Relaxed structures: FrLi2As

The outermost plane of Li on both faces of a (010) film of FrLi2As was replaced by Na, Ag or In. The film has 16 atoms in its cell. They relaxed, at the in-plane lattice that an earlier step gave it.

A (010) film of FrLi2As, about 14 Å thick (on the ordered crystal's own axes), relaxed in PBEsol (our DFT code):
16
Lattice="6.7919 0 0 0 4.4774 0 0 0 26.1441" pbc="T T F"
Li 2.502 0 6.691
Fr 5.966 0 7.628
As 2.515 2.239 7.838
Li 2.817 0 9.205
Li 3.938 2.239 10.032
As 4.278 0 11.329
Fr 0.613 2.239 11.305
Li 3.932 2.239 12.634
Li 2.86 0 13.51
Fr 6.179 0 14.839
As 2.514 2.239 14.815
Li 2.854 0 16.112
Li 3.974 2.239 16.939
As 4.277 0 18.306
Fr 0.826 2.239 18.516
Li 4.289 2.239 19.453

A (010) film of FrLi2As, about 14 Å thick (on the ordered crystal's own axes), with Na for the outermost Li, relaxed in PBEsol (our DFT code):
16
Lattice="6.7919 0 0 0 4.4774 0 0 0 25.7612" pbc="T T F"
Na 2.53 0 6.005
Fr 6.01 0 7.622
As 2.401 2.239 7.695
Li 2.79 0 8.9
Li 3.881 2.239 9.828
As 4.229 0 11.111
Fr 0.615 2.239 11.134
Li 3.926 2.239 12.431
Li 2.866 0 13.33
Fr 6.177 0 14.627
As 2.563 2.239 14.65
Li 2.911 0 15.933
Li 4.002 2.239 16.861
As 4.39 0 18.066
Fr 0.782 2.239 18.139
Na 4.262 2.239 19.756

A (010) film of FrLi2As, about 14 Å thick (on the ordered crystal's own axes), with Ag for the outermost Li, relaxed in PBEsol (our DFT code):
16
Lattice="6.7919 0 0 0 4.4774 0 0 0 25.7612" pbc="T T F"
Ag 2.527 0 6.614
Fr 5.953 0 7.05
As 2.529 2.239 7.686
Li 2.883 0 9.09
Li 4.074 2.239 9.834
Fr 0.62 2.239 11.08
As 4.308 0 11.161
Li 3.927 2.239 12.439
Li 2.865 0 13.323
As 2.484 2.239 14.6
Fr 6.172 0 14.682
Li 2.718 0 15.927
Li 3.909 2.239 16.672
As 4.263 0 18.075
Fr 0.839 2.239 18.711
Ag 4.265 2.239 19.147

A (010) film of FrLi2As, about 14 Å thick (on the ordered crystal's own axes), with In for the outermost Li, relaxed in PBEsol (our DFT code):
16
Lattice="6.7919 0 0 0 4.4774 0 0 0 25.7612" pbc="T T F"
In 2.684 0 5.864
Fr 6.042 0 7.351
As 2.329 2.239 7.702
Li 2.767 0 8.943
Li 3.859 2.239 9.839
As 4.213 0 11.095
Fr 0.56 2.239 11.154
Li 3.909 2.239 12.427
Li 2.882 0 13.335
Fr 6.232 0 14.607
As 2.579 2.239 14.666
Li 2.933 0 15.923
Li 4.025 2.239 16.818
As 4.462 0 18.059
Fr 0.75 2.239 18.41
In 4.108 2.239 19.898

A (010) film of FrLi2As, about 14 Å thick (on the ordered crystal's own axes), with In for the outermost Li, relaxed in r2SCAN (VASP):
16
Lattice="6.7919 0 0 0 4.4774 0 0 0 25.7612" pbc="T T F"
In 2.625 0 5.714
Fr 6.004 0 7.22
As 2.406 2.239 7.602
Li 2.782 0 8.853
Li 3.829 2.239 9.814
As 4.133 0 11.069
Fr 0.546 2.239 11.112
Li 3.882 2.239 12.398
Li 2.91 0 13.363
Fr 6.246 0 14.649
As 2.659 2.239 14.692
Li 2.963 0 15.947
Li 4.01 2.239 16.908
As 4.386 0 18.159
Fr 0.788 2.239 18.541
In 4.167 2.239 20.047
